Relaxed structures: Ir(111) on BaWO4(001) (scheelite structure)

The metal film is strained to fit the substrate, and the learned potential PET-MAD placed it. DFT then relaxed the substrate's upper half and the film's two nearest planes, with the rest of the film rigid.

The substrate's slab alone (12 Ba, 48 O and 12 W atoms), relaxed in r2SCAN+rVV10:
72
Lattice="5.6148 5.6148 0 -11.2295 5.6148 0 0 0 31.1511" pbc="T T F"
O -0.798 1.609 5.5
O -4.819 4.017 5.501
O 0.796 4.017 5.501
O -6.413 7.224 5.5
O -0.798 7.224 5.5
O -4.819 9.631 5.501
Ba -8.418 5.615 6.404
Ba -2.804 5.615 6.404
Ba 2.811 5.615 6.404
W -5.612 2.81 6.517
W 0.002 2.81 6.517
W -5.612 8.425 6.517
O 1.304 1.982 7.453
O -6.909 3.636 7.463
O -1.294 3.636 7.463
O -4.311 7.596 7.453
O 1.304 7.596 7.453
O -6.909 9.251 7.463
O -1.289 0.741 8.534
O -4.32 4.875 8.536
O 1.295 4.875 8.536
O -6.903 6.356 8.534
O -1.289 6.356 8.534
O -4.32 10.49 8.536
Ba -2.807 2.807 9.549
Ba 2.808 2.807 9.549
W -11.228 5.614 9.524
W -5.613 5.614 9.524
W 0.001 5.614 9.524
Ba -2.807 8.421 9.549
O 0.719 1.291 10.527
O -6.333 4.324 10.527
O -0.719 4.324 10.527
O -4.896 6.906 10.527
O 0.719 6.906 10.527
O -6.333 9.938 10.527
O -2.091 1.269 11.713
O -3.524 4.349 11.711
O 2.091 4.349 11.711
O -7.705 6.884 11.713
O -2.091 6.884 11.713
O -3.524 9.963 11.711
Ba -5.614 2.808 12.667
Ba 0.001 2.808 12.667
W -8.421 5.615 12.736
W -2.806 5.615 12.736
W 2.808 5.615 12.736
Ba -5.614 8.423 12.667
O -7.122 4.859 13.71
O -1.507 4.859 13.71
O 4.108 4.859 13.71
O -9.717 6.375 13.712
O -4.102 6.375 13.712
O 1.513 6.375 13.712
O -4.097 3.65 14.749
O 1.518 3.65 14.749
O -4.097 9.265 14.749
O -1.509 1.972 14.759
O -7.124 7.587 14.759
O -1.509 7.587 14.759
W -2.806 2.813 15.693
W 2.809 2.813 15.693
W -2.806 8.428 15.693
Ba 0.003 0.002 15.827
Ba -5.612 5.617 15.827
Ba 0.003 5.617 15.827
O -7.621 4.01 16.714
O -2.006 4.01 16.714
O 3.608 4.01 16.714
O -9.227 7.237 16.715
O -3.612 7.237 16.715
O 2.002 7.237 16.715

The strained film alone (60 Ir atoms), relaxed in r2SCAN+rVV10:
60
Lattice="5.6148 5.6148 0 -11.2295 5.6148 0 0 0 31.1511" pbc="T T F"
Ir -2.139 1.108 18.975
Ir -0.267 2.98 18.975
Ir -2.887 3.729 18.975
Ir -5.508 4.477 18.975
Ir 1.604 4.852 18.975
Ir -8.128 5.226 18.975
Ir -1.016 5.6 18.975
Ir -10.748 5.974 18.975
Ir -3.636 6.349 18.975
Ir -6.256 7.097 18.975
Ir 0.856 7.472 18.975
Ir -8.877 7.846 18.975
Ir -1.764 8.22 18.975
Ir -4.385 8.969 18.975
Ir -7.005 9.718 18.975
Ir 0.843 1.874 21.158
Ir -1.777 2.623 21.158
Ir -4.397 3.371 21.158
Ir 2.715 3.746 21.158
Ir -7.017 4.12 21.158
Ir 0.095 4.494 21.158
Ir -9.637 4.869 21.158
Ir -2.525 5.243 21.158
Ir 4.587 5.617 21.158
Ir -5.146 5.992 21.158
Ir 1.966 6.366 21.158
Ir -7.766 6.74 21.158
Ir -0.654 7.115 21.158
Ir -3.274 7.863 21.158
Ir -5.894 8.612 21.158
Ir -0.668 1.513 23.339
Ir -3.289 2.262 23.339
Ir -5.909 3.01 23.339
Ir 1.203 3.385 23.339
Ir -1.417 4.133 23.339
Ir -4.037 4.882 23.339
Ir 3.075 5.256 23.339
Ir -6.657 5.63 23.339
Ir 0.455 6.005 23.339
Ir -9.278 6.379 23.339
Ir -2.166 6.753 23.339
Ir -4.786 7.502 23.339
Ir -7.406 8.251 23.339
Ir -2.914 9.374 23.339
Ir -5.534 10.122 23.339
Ir -2.166 1.139 25.552
Ir -0.294 3.01 25.552
Ir -2.914 3.759 25.552
Ir -5.534 4.508 25.552
Ir 1.578 4.882 25.552
Ir -8.155 5.256 25.552
Ir -1.043 5.631 25.552
Ir -10.775 6.005 25.552
Ir -3.663 6.379 25.552
Ir -6.283 7.128 25.552
Ir 0.829 7.502 25.552
Ir -8.903 7.876 25.552
Ir -1.791 8.251 25.552
Ir -4.412 8.999 25.552
Ir -7.032 9.748 25.552
